Relaxed surfaces of Mn3Fe2 (R-3m)

Miller indices refer to the conventional cell with roughly a = 2.5 Å, c = 30.5 Å. A slab's termination, or an adsorbate's site, needn't be the most stable one. Unless it was free, the lattice is the bulk crystal's, which may come from another functional.

A (01-15) slab (16 Fe and 24 Mn atoms), relaxed in RPBE:
40
Lattice="2.5082 0 0 0 22.0359 0 0 0 20.4712" pbc="T T F"
Fe 0 2.741 6.887
Mn 0 7.152 6.919
Fe 1.254 13.759 6.887
Mn 1.254 18.17 6.919
Mn 1.254 0.501 7.053
Mn 0 11.519 7.053
Mn 1.254 4.93 7.162
Mn 0 15.947 7.162
Fe 1.254 9.322 7.328
Fe 0 20.34 7.328
Fe 1.254 2.167 8.957
Fe 0 13.185 8.957
Mn 1.254 6.494 9.072
Mn 0 17.512 9.072
Mn 1.254 10.947 9.188
Mn 0 21.965 9.188
Mn 0 4.35 9.35
Mn 1.254 15.368 9.35
Fe 0 8.704 9.401
Fe 1.254 19.722 9.401
Fe 0 1.6 11.07
Mn 0 5.954 11.122
Fe 1.254 12.618 11.07
Mn 1.254 16.972 11.122
Mn 0 10.375 11.283
Mn 1.254 21.393 11.283
Mn 1.254 3.81 11.4
Mn 0 14.828 11.4
Fe 1.254 8.137 11.514
Fe 0 19.155 11.514
Fe 1.254 0.982 13.143
Fe 0 12 13.143
Mn 1.254 5.375 13.309
Mn 0 16.393 13.309
Mn 1.254 9.803 13.419
Mn 0 20.821 13.419
Mn 0 3.152 13.552
Fe 0 7.563 13.584
Mn 1.254 14.17 13.552
Fe 1.254 18.581 13.584

A (01-15) slab with N added as an adsorbate (32 Fe, 48 Mn and 1 N atoms, net moment 0.9 μB), relaxed in RPBE with the first 40 atoms held:
81
Lattice="5.0165 0 0 0 22.0359 0 0 0 20.4712" pbc="T T F"
Fe 0 2.741 5.637
Fe 2.508 2.741 5.637
Fe 1.254 13.759 5.637
Fe 3.762 13.759 5.637
Mn 0 7.152 5.669
Mn 2.508 7.152 5.669
Mn 1.254 18.17 5.669
Mn 3.762 18.17 5.669
Mn 1.254 0.501 5.803
Mn 3.762 0.501 5.803
Mn 0 11.519 5.803
Mn 2.508 11.519 5.803
Mn 1.254 4.93 5.912
Mn 3.762 4.93 5.912
Mn 0 15.947 5.912
Mn 2.508 15.947 5.912
Fe 1.254 9.322 6.078
Fe 3.762 9.322 6.078
Fe 0 20.34 6.078
Fe 2.508 20.34 6.078
Fe 1.254 2.167 7.707
Fe 3.762 2.167 7.707
Fe 0 13.185 7.707
Fe 2.508 13.185 7.707
Mn 1.254 6.494 7.822
Mn 3.762 6.494 7.822
Mn 0 17.512 7.822
Mn 2.508 17.512 7.822
Mn 1.254 10.947 7.938
Mn 3.762 10.947 7.938
Mn 0 21.965 7.938
Mn 2.508 21.965 7.938
Mn 0 4.35 8.1
Mn 2.508 4.35 8.1
Mn 1.254 15.368 8.1
Mn 3.762 15.368 8.1
Fe 0 8.704 8.151
Fe 2.508 8.704 8.151
Fe 1.254 19.722 8.151
Fe 3.762 19.722 8.151
Fe 0 1.583 9.818
Fe 2.508 1.58 9.82
Mn 0 5.898 9.865
Mn 2.508 5.919 9.88
Fe 1.245 12.578 9.866
Fe 3.772 12.578 9.866
Mn 1.241 17.017 9.93
Mn 3.776 17.017 9.93
Mn 2.508 10.309 10.033
Mn 1.255 3.776 10.139
Mn 3.761 3.776 10.139
Mn 0 10.3 10.074
Mn 1.258 21.388 10.055
Mn 3.759 21.388 10.055
Mn 0 14.785 10.167
Mn 2.508 14.759 10.169
Fe 0 19.229 10.199
Fe 2.508 19.198 10.191
Fe 1.258 8.063 10.261
Fe 3.759 8.063 10.261
Fe 1.253 0.941 11.898
Fe 3.763 0.941 11.898
Fe 0 11.794 11.947
Fe 2.508 11.856 11.914
Mn 1.254 5.299 12.052
Mn 3.763 5.299 12.052
Mn 2.508 16.263 12.087
Mn 0 20.759 12.14
Mn 0 16.279 12.214
Fe 1.256 18.505 12.173
Fe 3.76 18.505 12.173
Mn 2.508 20.746 12.209
Mn 0 3.101 12.295
Mn 2.508 3.106 12.299
Fe 0 7.456 12.298
Mn 1.254 9.66 12.265
Mn 3.763 9.66 12.265
Mn 1.252 13.966 12.269
Mn 3.764 13.966 12.269
Fe 2.508 7.447 12.356
N 0 14.821 13.264

A (01-15) slab with N added as an adsorbate (32 Fe, 48 Mn and 1 N atoms, net moment 1 μB), relaxed in RPBE with the first 40 atoms held:
81
Lattice="5.0165 0 0 0 22.0359 0 0 0 20.4712" pbc="T T F"
Fe 0 2.741 5.637
Fe 2.508 2.741 5.637
Fe 1.254 13.759 5.637
Fe 3.762 13.759 5.637
Mn 0 7.152 5.669
Mn 2.508 7.152 5.669
Mn 1.254 18.17 5.669
Mn 3.762 18.17 5.669
Mn 1.254 0.501 5.803
Mn 3.762 0.501 5.803
Mn 0 11.519 5.803
Mn 2.508 11.519 5.803
Mn 1.254 4.93 5.912
Mn 3.762 4.93 5.912
Mn 0 15.947 5.912
Mn 2.508 15.947 5.912
Fe 1.254 9.322 6.078
Fe 3.762 9.322 6.078
Fe 0 20.34 6.078
Fe 2.508 20.34 6.078
Fe 1.254 2.167 7.707
Fe 3.762 2.167 7.707
Fe 0 13.185 7.707
Fe 2.508 13.185 7.707
Mn 1.254 6.494 7.822
Mn 3.762 6.494 7.822
Mn 0 17.512 7.822
Mn 2.508 17.512 7.822
Mn 1.254 10.947 7.938
Mn 3.762 10.947 7.938
Mn 0 21.965 7.938
Mn 2.508 21.965 7.938
Mn 0 4.35 8.1
Mn 2.508 4.35 8.1
Mn 1.254 15.368 8.1
Mn 3.762 15.368 8.1
Fe 0 8.704 8.151
Fe 2.508 8.704 8.151
Fe 1.254 19.722 8.151
Fe 3.762 19.722 8.151
Fe 1.254 12.601 9.822
Fe 3.762 12.612 9.817
Fe 0.021 1.615 9.889
Fe 2.488 1.615 9.889
Mn 0 5.958 9.871
Mn 2.508 5.958 9.871
Mn 1.254 16.925 9.869
Mn 3.762 16.949 9.877
Mn 3.762 21.349 10.022
Mn 3.762 3.811 10.133
Mn 1.254 3.884 10.148
Mn 2.509 10.357 10.051
Mn 5.016 10.357 10.051
Mn 0.001 14.809 10.142
Mn 2.507 14.809 10.142
Mn 1.254 21.352 10.127
Fe 1.254 8.128 10.282
Fe 3.762 8.123 10.257
Fe 2.516 19.095 10.256
Fe 5.009 19.095 10.256
Fe 3.762 0.92 11.889
Fe 2.512 11.99 11.903
Fe 5.013 11.99 11.903
Mn 1.254 5.397 12.023
Mn 3.762 5.383 12.035
Mn 0 16.35 12.048
Mn 2.508 16.35 12.048
Mn 3.762 9.803 12.145
Fe 1.254 0.85 12.158
Mn 1.254 9.79 12.233
Mn 2.509 20.717 12.247
Mn 5.016 20.717 12.247
Mn 2.513 3.188 12.264
Mn 5.011 3.188 12.264
Fe 2.519 7.57 12.343
Fe 5.006 7.57 12.343
Mn 1.254 14.153 12.294
Mn 3.762 14.151 12.286
Fe 1.254 18.515 12.29
Fe 3.762 18.505 12.358
N 1.254 2.322 13.216

A (01-15) slab with N added as an adsorbate (32 Fe, 48 Mn and 1 N atoms, net moment 1.9 μB), relaxed in RPBE with the first 40 atoms held:
81
Lattice="5.0165 0 0 0 22.0359 0 0 0 20.4712" pbc="T T F"
Fe 0 2.741 5.637
Fe 2.508 2.741 5.637
Fe 1.254 13.759 5.637
Fe 3.762 13.759 5.637
Mn 0 7.152 5.669
Mn 2.508 7.152 5.669
Mn 1.254 18.17 5.669
Mn 3.762 18.17 5.669
Mn 1.254 0.501 5.803
Mn 3.762 0.501 5.803
Mn 0 11.519 5.803
Mn 2.508 11.519 5.803
Mn 1.254 4.93 5.912
Mn 3.762 4.93 5.912
Mn 0 15.947 5.912
Mn 2.508 15.947 5.912
Fe 1.254 9.322 6.078
Fe 3.762 9.322 6.078
Fe 0 20.34 6.078
Fe 2.508 20.34 6.078
Fe 1.254 2.167 7.707
Fe 3.762 2.167 7.707
Fe 0 13.185 7.707
Fe 2.508 13.185 7.707
Mn 1.254 6.494 7.822
Mn 3.762 6.494 7.822
Mn 0 17.512 7.822
Mn 2.508 17.512 7.822
Mn 1.254 10.947 7.938
Mn 3.762 10.947 7.938
Mn 0 21.965 7.938
Mn 2.508 21.965 7.938
Mn 0 4.35 8.1
Mn 2.508 4.35 8.1
Mn 1.254 15.368 8.1
Mn 3.762 15.368 8.1
Fe 0 8.704 8.151
Fe 2.508 8.704 8.151
Fe 1.254 19.722 8.151
Fe 3.762 19.722 8.151
Fe 0 1.572 9.826
Fe 2.508 1.567 9.818
Fe 1.259 12.62 9.829
Fe 3.757 12.62 9.829
Mn 2.508 5.93 9.922
Mn 0 5.958 9.925
Mn 1.254 16.957 9.875
Mn 3.763 16.957 9.875
Mn 0 10.378 10.017
Mn 1.255 21.363 10.027
Mn 3.761 21.363 10.027
Mn 1.255 3.773 10.148
Mn 3.762 3.773 10.148
Mn 2.508 10.368 10.077
Mn 0 14.806 10.141
Fe 1.245 8.174 10.205
Fe 3.771 8.174 10.205
Mn 2.508 14.83 10.153
Fe 0 19.134 10.258
Fe 2.508 19.136 10.257
Fe 1.253 0.922 11.89
Fe 3.763 0.922 11.89
Fe 0 11.972 11.882
Fe 2.508 11.972 11.915
Mn 1.297 5.268 12.139
Mn 3.72 5.268 12.139
Fe 2.508 7.529 12.084
Mn 0 16.364 12.053
Mn 2.508 16.365 12.061
Mn 2.508 3.073 12.244
Mn 1.252 9.75 12.226
Mn 3.765 9.75 12.226
Mn 0 20.777 12.172
Mn 2.508 20.787 12.164
Mn 0 3.052 12.335
Fe 0 7.473 12.307
Mn 1.252 14.147 12.306
Mn 3.765 14.147 12.306
Fe 1.255 18.547 12.325
Fe 3.761 18.547 12.325
N 0 5.871 13.22

A (01-15) slab with O added as an adsorbate (32 Fe, 48 Mn and 1 O atoms, net moment 0.1 μB), relaxed in RPBE with the first 40 atoms held:
81
Lattice="5.0165 0 0 0 22.0359 0 0 0 20.4712" pbc="T T F"
Fe 0 2.741 5.637
Fe 2.508 2.741 5.637
Fe 1.254 13.759 5.637
Fe 3.762 13.759 5.637
Mn 0 7.152 5.669
Mn 2.508 7.152 5.669
Mn 1.254 18.17 5.669
Mn 3.762 18.17 5.669
Mn 1.254 0.501 5.803
Mn 3.762 0.501 5.803
Mn 0 11.519 5.803
Mn 2.508 11.519 5.803
Mn 1.254 4.93 5.912
Mn 3.762 4.93 5.912
Mn 0 15.947 5.912
Mn 2.508 15.947 5.912
Fe 1.254 9.322 6.078
Fe 3.762 9.322 6.078
Fe 0 20.34 6.078
Fe 2.508 20.34 6.078
Fe 1.254 2.167 7.707
Fe 3.762 2.167 7.707
Fe 0 13.185 7.707
Fe 2.508 13.185 7.707
Mn 1.254 6.494 7.822
Mn 3.762 6.494 7.822
Mn 0 17.512 7.822
Mn 2.508 17.512 7.822
Mn 1.254 10.947 7.938
Mn 3.762 10.947 7.938
Mn 0 21.965 7.938
Mn 2.508 21.965 7.938
Mn 0 4.35 8.1
Mn 2.508 4.35 8.1
Mn 1.254 15.368 8.1
Mn 3.762 15.368 8.1
Fe 0 8.704 8.151
Fe 2.508 8.704 8.151
Fe 1.254 19.722 8.151
Fe 3.762 19.722 8.151
Fe 1.254 12.6 9.82
Fe 3.762 12.601 9.82
Fe 0.021 1.611 9.879
Fe 2.488 1.611 9.879
Mn 0 5.961 9.869
Mn 2.508 5.961 9.869
Mn 1.254 16.926 9.87
Mn 3.762 16.949 9.879
Mn 0 10.364 10.032
Mn 2.509 10.364 10.032
Mn 3.762 21.338 10.012
Mn 3.762 3.805 10.138
Mn 1.254 3.875 10.141
Mn 2.509 14.801 10.14
Mn 5.016 14.801 10.14
Mn 1.254 21.399 10.153
Fe 1.254 8.132 10.264
Fe 3.762 8.131 10.257
Fe 2.511 19.103 10.253
Fe 5.014 19.103 10.253
Fe 3.762 0.907 11.849
Fe 0 11.983 11.892
Fe 2.508 11.983 11.892
Mn 1.254 5.406 12.012
Mn 0.001 16.345 12.05
Mn 2.507 16.345 12.05
Mn 3.762 5.352 12.051
Fe 1.254 0.835 12.188
Mn 1.254 9.794 12.173
Mn 3.762 9.797 12.165
Mn 2.512 20.709 12.245
Mn 5.013 20.709 12.245
Mn 0 3.166 12.278
Mn 2.508 3.166 12.278
Fe 2.516 7.564 12.331
Fe 5.008 7.564 12.331
Mn 1.254 14.145 12.298
Mn 3.762 14.146 12.295
Fe 1.254 18.507 12.297
Fe 3.762 18.501 12.335
O 1.254 2.324 13.359

A (01-15) slab with O added as an adsorbate (32 Fe, 48 Mn and 1 O atoms, net moment 0.8 μB), relaxed in RPBE with the first 40 atoms held:
81
Lattice="5.0165 0 0 0 22.0359 0 0 0 20.4712" pbc="T T F"
Fe 0 2.741 5.637
Fe 2.508 2.741 5.637
Fe 1.254 13.759 5.637
Fe 3.762 13.759 5.637
Mn 0 7.152 5.669
Mn 2.508 7.152 5.669
Mn 1.254 18.17 5.669
Mn 3.762 18.17 5.669
Mn 1.254 0.501 5.803
Mn 3.762 0.501 5.803
Mn 0 11.519 5.803
Mn 2.508 11.519 5.803
Mn 1.254 4.93 5.912
Mn 3.762 4.93 5.912
Mn 0 15.947 5.912
Mn 2.508 15.947 5.912
Fe 1.254 9.322 6.078
Fe 3.762 9.322 6.078
Fe 0 20.34 6.078
Fe 2.508 20.34 6.078
Fe 1.254 2.167 7.707
Fe 3.762 2.167 7.707
Fe 0 13.185 7.707
Fe 2.508 13.185 7.707
Mn 1.254 6.494 7.822
Mn 3.762 6.494 7.822
Mn 0 17.512 7.822
Mn 2.508 17.512 7.822
Mn 1.254 10.947 7.938
Mn 3.762 10.947 7.938
Mn 0 21.965 7.938
Mn 2.508 21.965 7.938
Mn 0 4.35 8.1
Mn 2.508 4.35 8.1
Mn 1.254 15.368 8.1
Mn 3.762 15.368 8.1
Fe 0 8.704 8.151
Fe 2.508 8.704 8.151
Fe 1.254 19.722 8.151
Fe 3.762 19.722 8.151
Fe 0.004 1.61 9.832
Fe 2.505 1.61 9.832
Fe 1.254 12.608 9.822
Fe 3.762 12.62 9.817
Mn 0.005 5.943 9.886
Mn 2.503 5.943 9.886
Mn 1.254 16.952 9.87
Mn 3.762 16.97 9.875
Mn 3.762 21.384 10.023
Mn 3.762 3.783 10.126
Mn 0.001 10.362 10.053
Mn 2.507 10.362 10.053
Mn 0.001 14.823 10.149
Mn 2.507 14.823 10.149
Mn 1.254 21.36 10.065
Mn 1.254 3.84 10.171
Fe 1.254 8.135 10.268
Fe 3.762 8.125 10.251
Fe 2.51 19.132 10.269
Fe 5.015 19.132 10.269
Fe 1.254 0.929 11.879
Fe 3.762 0.983 11.88
Fe 2.512 12.001 11.902
Fe 5.012 12.001 11.902
Mn 3.762 5.391 11.96
Mn 0 16.382 12.052
Mn 2.508 16.382 12.052
Mn 1.254 5.374 12.162
Mn 1.254 9.794 12.236
Mn 3.762 9.798 12.15
Mn 2.51 20.79 12.235
Mn 5.014 20.79 12.235
Mn 2.517 3.129 12.317
Mn 5.008 3.129 12.317
Fe 2.509 7.558 12.314
Fe 5.016 7.558 12.314
Mn 1.254 14.17 12.297
Mn 3.762 14.167 12.293
Fe 1.254 18.56 12.314
Fe 3.762 18.552 12.365
O 1.254 3.958 13.41

A (01-15) slab with O added as an adsorbate (32 Fe, 48 Mn and 1 O atoms, net moment 0.4 μB), relaxed in RPBE with the first 40 atoms held:
81
Lattice="5.0165 0 0 0 22.0359 0 0 0 20.4712" pbc="T T F"
Fe 0 2.741 5.637
Fe 2.508 2.741 5.637
Fe 1.254 13.759 5.637
Fe 3.762 13.759 5.637
Mn 0 7.152 5.669
Mn 2.508 7.152 5.669
Mn 1.254 18.17 5.669
Mn 3.762 18.17 5.669
Mn 1.254 0.501 5.803
Mn 3.762 0.501 5.803
Mn 0 11.519 5.803
Mn 2.508 11.519 5.803
Mn 1.254 4.93 5.912
Mn 3.762 4.93 5.912
Mn 0 15.947 5.912
Mn 2.508 15.947 5.912
Fe 1.254 9.322 6.078
Fe 3.762 9.322 6.078
Fe 0 20.34 6.078
Fe 2.508 20.34 6.078
Fe 1.254 2.167 7.707
Fe 3.762 2.167 7.707
Fe 0 13.185 7.707
Fe 2.508 13.185 7.707
Mn 1.254 6.494 7.822
Mn 3.762 6.494 7.822
Mn 0 17.512 7.822
Mn 2.508 17.512 7.822
Mn 1.254 10.947 7.938
Mn 3.762 10.947 7.938
Mn 0 21.965 7.938
Mn 2.508 21.965 7.938
Mn 0 4.35 8.1
Mn 2.508 4.35 8.1
Mn 1.254 15.368 8.1
Mn 3.762 15.368 8.1
Fe 0 8.704 8.151
Fe 2.508 8.704 8.151
Fe 1.254 19.722 8.151
Fe 3.762 19.722 8.151
Fe 0 1.591 9.816
Fe 2.508 1.597 9.814
Fe 1.26 12.615 9.832
Fe 3.757 12.615 9.832
Mn 2.508 5.935 9.867
Mn 0 5.952 9.877
Mn 1.254 16.969 9.875
Mn 3.762 16.969 9.875
Mn 0 10.364 10.024
Mn 2.508 10.354 10.078
Mn 0 14.808 10.127
Mn 2.508 14.838 10.141
Mn 1.246 21.38 10.059
Mn 3.771 21.38 10.059
Mn 1.253 3.804 10.151
Mn 3.764 3.804 10.151
Fe 1.254 8.117 10.27
Fe 3.762 8.117 10.27
Fe 0 19.15 10.288
Fe 2.508 19.122 10.284
Fe 1.258 0.997 11.886
Fe 3.759 0.997 11.886
Fe 0 11.99 11.882
Fe 2.508 11.982 11.926
Mn 0 16.375 12.015
Mn 2.508 16.403 12.02
Mn 1.254 5.374 12.05
Mn 3.762 5.374 12.05
Mn 2.508 20.872 12.105
Mn 1.254 9.788 12.228
Mn 3.762 9.788 12.228
Mn 0 3.157 12.295
Mn 2.508 3.157 12.299
Fe 2.508 7.555 12.319
Mn 1.256 14.166 12.297
Mn 3.76 14.166 12.297
Mn 0 20.881 12.306
Fe 0 7.548 12.364
Fe 1.281 18.581 12.415
Fe 3.736 18.581 12.415
O 0 19.443 13.495

A (01-15) slab (32 Fe and 48 Mn atoms, net moment 0.6 μB), relaxed in RPBE with the first 40 atoms held:
80
Lattice="5.0165 0 0 0 22.0359 0 0 0 20.4712" pbc="T T F"
Fe 0 2.741 5.637
Fe 2.508 2.741 5.637
Fe 1.254 13.759 5.637
Fe 3.762 13.759 5.637
Mn 0 7.152 5.669
Mn 2.508 7.152 5.669
Mn 1.254 18.17 5.669
Mn 3.762 18.17 5.669
Mn 1.254 0.501 5.803
Mn 3.762 0.501 5.803
Mn 0 11.519 5.803
Mn 2.508 11.519 5.803
Mn 1.254 4.93 5.912
Mn 3.762 4.93 5.912
Mn 0 15.947 5.912
Mn 2.508 15.947 5.912
Fe 1.254 9.322 6.078
Fe 3.762 9.322 6.078
Fe 0 20.34 6.078
Fe 2.508 20.34 6.078
Fe 1.254 2.167 7.707
Fe 3.762 2.167 7.707
Fe 0 13.185 7.707
Fe 2.508 13.185 7.707
Mn 1.254 6.494 7.822
Mn 3.762 6.494 7.822
Mn 0 17.512 7.822
Mn 2.508 17.512 7.822
Mn 1.254 10.947 7.938
Mn 3.762 10.947 7.938
Mn 0 21.965 7.938
Mn 2.508 21.965 7.938
Mn 0 4.35 8.1
Mn 2.508 4.35 8.1
Mn 1.254 15.368 8.1
Mn 3.762 15.368 8.1
Fe 0 8.704 8.151
Fe 2.508 8.704 8.151
Fe 1.254 19.722 8.151
Fe 3.762 19.722 8.151
Fe 0.004 1.61 9.83
Fe 2.505 1.61 9.83
Fe 1.254 12.615 9.82
Fe 3.762 12.616 9.82
Mn 0 5.955 9.874
Mn 2.508 5.955 9.874
Mn 1.254 16.95 9.87
Mn 3.762 16.972 9.878
Mn 0 10.375 10.032
Mn 2.508 10.375 10.032
Mn 3.762 21.383 10.028
Mn 3.762 3.8 10.144
Mn 2.509 14.822 10.148
Mn 5.016 14.822 10.148
Mn 1.254 21.387 10.086
Mn 1.254 3.829 10.157
Fe 1.254 8.14 10.264
Fe 3.762 8.138 10.264
Fe 2.511 19.131 10.273
Fe 5.013 19.131 10.273
Fe 1.254 0.979 11.929
Fe 3.762 0.982 11.882
Fe 0 12.005 11.894
Fe 2.508 12.005 11.894
Mn 2.509 16.395 12.049
Mn 5.016 16.395 12.049
Mn 1.254 5.379 12.062
Mn 3.762 5.377 12.05
Mn 1.254 9.806 12.172
Mn 3.762 9.806 12.17
Mn 2.509 20.81 12.24
Mn 5.015 20.81 12.24
Mn 2.511 3.158 12.308
Mn 5.014 3.158 12.308
Fe 2.509 7.564 12.334
Fe 5.016 7.564 12.334
Mn 1.254 14.177 12.301
Mn 3.762 14.177 12.298
Fe 1.254 18.577 12.315
Fe 3.762 18.564 12.381

A (01-15) slab with H added as an adsorbate (32 Fe, 1 H and 48 Mn atoms, net moment 0.1 μB), relaxed in RPBE with the first 40 atoms held:
81
Lattice="5.0165 0 0 0 22.0359 0 0 0 20.4712" pbc="T T F"
Fe 0 2.741 5.637
Fe 2.508 2.741 5.637
Fe 1.254 13.759 5.637
Fe 3.762 13.759 5.637
Mn 0 7.152 5.669
Mn 2.508 7.152 5.669
Mn 1.254 18.17 5.669
Mn 3.762 18.17 5.669
Mn 1.254 0.501 5.803
Mn 3.762 0.501 5.803
Mn 0 11.519 5.803
Mn 2.508 11.519 5.803
Mn 1.254 4.93 5.912
Mn 3.762 4.93 5.912
Mn 0 15.947 5.912
Mn 2.508 15.947 5.912
Fe 1.254 9.322 6.078
Fe 3.762 9.322 6.078
Fe 0 20.34 6.078
Fe 2.508 20.34 6.078
Fe 1.254 2.167 7.707
Fe 3.762 2.167 7.707
Fe 0 13.185 7.707
Fe 2.508 13.185 7.707
Mn 1.254 6.494 7.822
Mn 3.762 6.494 7.822
Mn 0 17.512 7.822
Mn 2.508 17.512 7.822
Mn 1.254 10.947 7.938
Mn 3.762 10.947 7.938
Mn 0 21.965 7.938
Mn 2.508 21.965 7.938
Mn 0 4.35 8.1
Mn 2.508 4.35 8.1
Mn 1.254 15.368 8.1
Mn 3.762 15.368 8.1
Fe 0 8.704 8.151
Fe 2.508 8.704 8.151
Fe 1.254 19.722 8.151
Fe 3.762 19.722 8.151
Fe 0.005 1.606 9.834
Fe 2.504 1.606 9.834
Fe 1.254 12.62 9.82
Fe 3.762 12.62 9.82
Mn 0 5.955 9.877
Mn 2.508 5.955 9.877
Mn 1.254 16.973 9.876
Mn 3.762 16.975 9.876
Mn 0 10.378 10.033
Mn 2.508 10.378 10.033
Mn 1.254 21.403 10.038
Mn 3.762 21.396 10.023
Mn 1.254 3.817 10.139
Mn 3.762 3.812 10.193
Mn 0 14.83 10.153
Mn 2.509 14.83 10.153
Fe 1.254 8.14 10.265
Fe 3.762 8.139 10.265
Fe 0.001 19.159 10.261
Fe 2.507 19.159 10.261
Fe 3.762 0.993 11.884
Fe 0 12.008 11.893
Fe 2.509 12.008 11.893
Fe 1.254 1.011 11.954
Mn 1.254 5.391 12.041
Mn 3.762 5.388 12.053
Mn 0 16.4 12.061
Mn 2.508 16.4 12.061
Mn 1.254 9.811 12.172
Mn 3.762 9.811 12.17
Mn 0.001 20.828 12.156
Mn 2.507 20.828 12.156
Mn 0.002 3.192 12.32
Mn 2.507 3.192 12.32
Fe 2.51 7.57 12.337
Fe 5.015 7.57 12.337
Mn 1.254 14.178 12.306
Mn 3.762 14.177 12.308
Fe 1.254 18.59 12.336
Fe 3.762 18.59 12.33
H 1.254 2.242 13.252

A (01-15) slab with H added as an adsorbate (32 Fe, 1 H and 48 Mn atoms, net moment 0.7 μB), relaxed in RPBE with the first 40 atoms held:
81
Lattice="5.0165 0 0 0 22.0359 0 0 0 20.4712" pbc="T T F"
Fe 0 2.741 5.637
Fe 2.508 2.741 5.637
Fe 1.254 13.759 5.637
Fe 3.762 13.759 5.637
Mn 0 7.152 5.669
Mn 2.508 7.152 5.669
Mn 1.254 18.17 5.669
Mn 3.762 18.17 5.669
Mn 1.254 0.501 5.803
Mn 3.762 0.501 5.803
Mn 0 11.519 5.803
Mn 2.508 11.519 5.803
Mn 1.254 4.93 5.912
Mn 3.762 4.93 5.912
Mn 0 15.947 5.912
Mn 2.508 15.947 5.912
Fe 1.254 9.322 6.078
Fe 3.762 9.322 6.078
Fe 0 20.34 6.078
Fe 2.508 20.34 6.078
Fe 1.254 2.167 7.707
Fe 3.762 2.167 7.707
Fe 0 13.185 7.707
Fe 2.508 13.185 7.707
Mn 1.254 6.494 7.822
Mn 3.762 6.494 7.822
Mn 0 17.512 7.822
Mn 2.508 17.512 7.822
Mn 1.254 10.947 7.938
Mn 3.762 10.947 7.938
Mn 0 21.965 7.938
Mn 2.508 21.965 7.938
Mn 0 4.35 8.1
Mn 2.508 4.35 8.1
Mn 1.254 15.368 8.1
Mn 3.762 15.368 8.1
Fe 0 8.704 8.151
Fe 2.508 8.704 8.151
Fe 1.254 19.722 8.151
Fe 3.762 19.722 8.151
Fe 0 1.6 9.816
Fe 2.508 1.592 9.823
Fe 1.26 12.615 9.833
Fe 3.757 12.615 9.833
Mn 0 5.95 9.874
Mn 2.508 5.932 9.869
Mn 1.255 16.974 9.884
Mn 3.761 16.974 9.884
Mn 0 10.356 10.026
Mn 1.255 3.805 10.148
Mn 3.761 3.805 10.148
Mn 2.508 10.351 10.083
Mn 0 14.807 10.137
Mn 1.25 21.383 10.057
Mn 3.767 21.383 10.057
Mn 2.508 14.84 10.16
Fe 0 19.158 10.234
Fe 1.253 8.109 10.27
Fe 3.764 8.109 10.27
Fe 2.508 19.148 10.279
Fe 1.25 0.971 11.902
Fe 3.766 0.971 11.902
Fe 0 11.976 11.883
Fe 2.508 11.966 11.931
Mn 0 16.341 12.043
Mn 1.253 5.36 12.053
Mn 3.763 5.36 12.053
Mn 2.508 16.375 12.077
Mn 1.254 9.773 12.239
Mn 3.763 9.773 12.239
Mn 0 20.804 12.179
Mn 0 3.138 12.289
Mn 2.508 3.144 12.299
Fe 2.508 7.542 12.313
Mn 1.255 14.143 12.307
Mn 3.761 14.143 12.307
Fe 1.239 18.546 12.323
Fe 3.778 18.546 12.323
Mn 2.508 20.792 12.253
Fe 0 7.532 12.372
H 0 19.213 13.355

A (01-15) slab with H added as an adsorbate (32 Fe, 1 H and 48 Mn atoms, net moment 0.5 μB), relaxed in RPBE with the first 40 atoms held:
81
Lattice="5.0165 0 0 0 22.0359 0 0 0 20.4712" pbc="T T F"
Fe 0 2.741 5.637
Fe 2.508 2.741 5.637
Fe 1.254 13.759 5.637
Fe 3.762 13.759 5.637
Mn 0 7.152 5.669
Mn 2.508 7.152 5.669
Mn 1.254 18.17 5.669
Mn 3.762 18.17 5.669
Mn 1.254 0.501 5.803
Mn 3.762 0.501 5.803
Mn 0 11.519 5.803
Mn 2.508 11.519 5.803
Mn 1.254 4.93 5.912
Mn 3.762 4.93 5.912
Mn 0 15.947 5.912
Mn 2.508 15.947 5.912
Fe 1.254 9.322 6.078
Fe 3.762 9.322 6.078
Fe 0 20.34 6.078
Fe 2.508 20.34 6.078
Fe 1.254 2.167 7.707
Fe 3.762 2.167 7.707
Fe 0 13.185 7.707
Fe 2.508 13.185 7.707
Mn 1.254 6.494 7.822
Mn 3.762 6.494 7.822
Mn 0 17.512 7.822
Mn 2.508 17.512 7.822
Mn 1.254 10.947 7.938
Mn 3.762 10.947 7.938
Mn 0 21.965 7.938
Mn 2.508 21.965 7.938
Mn 0 4.35 8.1
Mn 2.508 4.35 8.1
Mn 1.254 15.368 8.1
Mn 3.762 15.368 8.1
Fe 0 8.704 8.151
Fe 2.508 8.704 8.151
Fe 1.254 19.722 8.151
Fe 3.762 19.722 8.151
Fe 0 1.599 9.829
Fe 2.508 1.589 9.82
Fe 1.254 12.613 9.821
Fe 3.762 12.613 9.821
Mn 0 5.945 9.873
Mn 2.508 5.936 9.925
Mn 1.254 16.963 9.875
Mn 3.762 16.963 9.875
Mn 0 10.373 10.032
Mn 2.508 10.373 10.034
Mn 1.253 3.809 10.146
Mn 3.764 3.809 10.146
Mn 1.255 21.374 10.054
Mn 3.761 21.374 10.054
Mn 0 14.82 10.15
Mn 2.508 14.821 10.153
Fe 1.258 8.133 10.259
Fe 3.759 8.133 10.259
Fe 0 19.142 10.258
Fe 2.508 19.145 10.28
Fe 1.253 0.975 11.909
Fe 3.763 0.975 11.909
Fe 0 11.994 11.894
Fe 2.508 11.994 11.893
Mn 1.256 5.354 12.05
Mn 3.76 5.354 12.05
Mn 0 16.382 12.056
Mn 2.508 16.385 12.058
Mn 0 3.145 12.249
Mn 1.254 9.797 12.169
Mn 3.762 9.797 12.169
Mn 0 20.812 12.157
Mn 2.508 20.793 12.242
Mn 2.508 3.154 12.269
Fe 2.508 7.543 12.343
Fe 0 7.568 12.304
Mn 1.255 14.164 12.305
Mn 3.762 14.164 12.305
Fe 1.245 18.563 12.338
Fe 3.772 18.563 12.338
H 0 4.794 13.196
